Relaxed surfaces of Be2GaCuS4 (I-4)

Miller indices refer to the conventional cell with roughly a = 5.1 Å, c = 10.2 Å. A slab's termination, or an adsorbate's site, needn't be the most stable one. Unless it was free, the lattice is the bulk crystal's, which may come from another functional.

A (102) slab (12 Be, 6 Cu, 6 Ga and 24 S atoms), relaxed in r2SCAN with the first 16 atoms held:
48
Lattice="5.0866 0 0 0 14.338 0 0 0 23.3003" pbc="T T F"
S 1.271 0.097 10.654
Be 2.543 1.78 10.745
S 1.413 3.564 10.737
Be 2.543 5.364 10.745
Cu 2.543 8.949 10.745
S 1.13 10.732 10.737
Ga 2.543 12.533 10.745
S 1.272 7.065 10.854
S 3.815 5.461 12.447
S 3.674 1.759 12.529
Ga 0 3.56 12.538
Be 0 7.144 12.538
S 3.956 8.928 12.529
Be 0 10.729 12.538
Cu 0 14.313 12.538
S 3.815 12.429 12.646
S 1.346 3.792 6.815
S 1.009 0.045 7.062
S 1.35 7.174 7.131
S 1.193 10.611 7.157
Ga 2.095 1.869 7.609
Be 2.246 5.413 7.588
Be 2.218 8.996 7.648
Cu 2.168 12.558 7.561
Cu 0.154 3.554 8.786
S 3.83 9.077 8.887
Be 0.062 10.775 8.854
S 3.943 12.537 8.923
Be 5.081 14.294 8.884
S 3.724 5.322 8.97
Ga 5.065 7.187 8.956
S 3.835 1.74 9.055
Be 2.514 1.811 14.337
S 1.164 7.08 14.3
S 1.283 10.811 14.258
S 1.47 14.307 14.296
S 1.281 3.51 14.419
Ga 2.572 8.912 14.403
Be 2.579 12.448 14.385
Cu 2.696 5.35 14.488
Ga 4.735 14.321 15.566
Be 4.768 3.641 15.693
Be 4.729 7.029 15.717
Cu 4.727 10.629 15.747
S 3.722 1.905 16.079
S 3.654 12.521 16.186
S 3.748 8.718 16.305
S 3.973 5.301 16.377

A (110) slab (12 Be, 6 Cu, 6 Ga and 24 S atoms), relaxed in r2SCAN:
48
Lattice="7.1935 0 0 0 10.1036 0 0 0 24.9303" pbc="T T F"
S 5.41 6.595 6.842
S 2.016 1.399 6.91
Be 2.711 10.017 7.788
Ga 5.601 4.874 8.039
Be 5.477 7.627 8.627
S 7.07 8.915 8.638
Be 1.898 2.33 8.654
S 3.484 3.843 8.772
S 0.19 3.769 8.959
S 3.719 8.826 8.956
Cu 1.729 7.873 9.181
Cu 5.39 2.771 9.254
S 1.896 1.251 10.532
S 5.503 6.278 10.466
Ga 0.013 10.015 10.569
Be 0.018 4.977 10.699
Ga 3.586 5.016 10.717
Be 3.57 10.057 10.664
S 5.295 1.191 10.802
S 1.689 6.282 10.755
S 3.495 8.773 12.34
S 7.094 3.74 12.404
Cu 1.791 2.48 12.466
Be 5.411 2.48 12.477
Be 1.782 7.532 12.453
Cu 5.402 7.532 12.464
S 0.1 8.792 12.527
S 3.699 3.721 12.59
S 1.899 6.243 14.128
S 5.505 1.23 14.175
Be 7.176 10.029 14.231
Ga 3.607 10.068 14.214
Be 3.624 5.005 14.267
Ga 7.18 4.963 14.361
S 5.298 6.303 14.398
S 1.69 1.226 14.465
Cu 5.464 2.821 15.749
Cu 1.803 7.823 15.676
S 3.474 3.774 15.974
S 7.004 8.821 15.971
S 3.709 8.895 16.159
Be 1.716 2.575 16.303
S 0.124 3.863 16.293
Be 5.295 7.382 16.276
Ga 1.593 9.926 16.891
Be 4.483 4.965 17.143
S 5.178 6.451 18.021
S 1.783 1.544 18.088

A (103) slab (8 Be, 4 Cu, 4 Ga and 16 S atoms), relaxed in r2SCAN with the first 12 atoms held:
32
Lattice="5.0866 0 0 -2.5433 9.1507 0 0 0 25.0315" pbc="T T F"
S 1.271 5.339 10.522
Be 2.543 6.972 10.941
S 1.413 8.723 11.282
Be 0 1.337 11.643
S 3.815 2.983 12.082
Cu 0 4.852 12.345
S -1.413 6.602 12.686
Ga 0 8.367 13.047
S 1.271 1.098 13.33
Be 2.543 2.731 13.749
S 1.413 4.482 14.09
Be 2.543 6.246 14.451
S 0.996 5.913 7.004
S 3.902 0.496 7.514
Ga 2.071 7.573 7.837
S 3.898 3.765 8.403
Be -0.278 1.96 8.532
Be -0.01 5.516 8.717
S -1.272 7.236 9.286
Cu 0.109 9.083 9.367
S 1.19 1.657 9.917
Ga 2.56 3.502 10.184
S 1.311 7.938 14.907
Cu 0.168 0.6 15.31
S 3.69 2.332 15.504
Ga 0.04 4.102 15.886
S -1.22 6.059 16.151
Be -0.246 7.894 16.211
Be 2.155 1.992 16.873
S 1.416 0.182 17.2
Cu 2.471 5.039 17.381
S 1.088 3.496 17.823

A (101) slab (6 Be, 3 Cu, 3 Ga and 12 S atoms), relaxed in r2SCAN with the first 8 atoms held:
24
Lattice="5.0866 0 0 -2.5433 5.6559 0 0 0 27.1968" pbc="T T F"
Cu 2.543 4.481 11.613
S 1.272 2.729 12.313
Be 2.543 1.081 12.749
S -1.13 5.027 13.311
Be 0 3.337 13.885
S 3.815 1.712 14.332
Ga 2.543 5.594 15.021
S 1.13 3.883 15.583
S 1.076 4.907 7.555
Cu -0.019 0.765 7.711
Be 2.246 3.655 8.59
S 1.495 1.752 8.791
Be 0.085 5.639 9.256
S -1.24 4.041 9.777
Ga -0.023 2.218 10.534
S 3.67 0.502 11.01
Cu 2.551 2.206 16.2
S 1.256 0.444 16.823
Be -0.013 4.502 17.348
S -1.076 2.737 17.851
Be 0.033 0.989 18.54
S 1.214 5.081 18.928
Ga 2.174 3.088 19.127
S 1.194 1.475 20.138
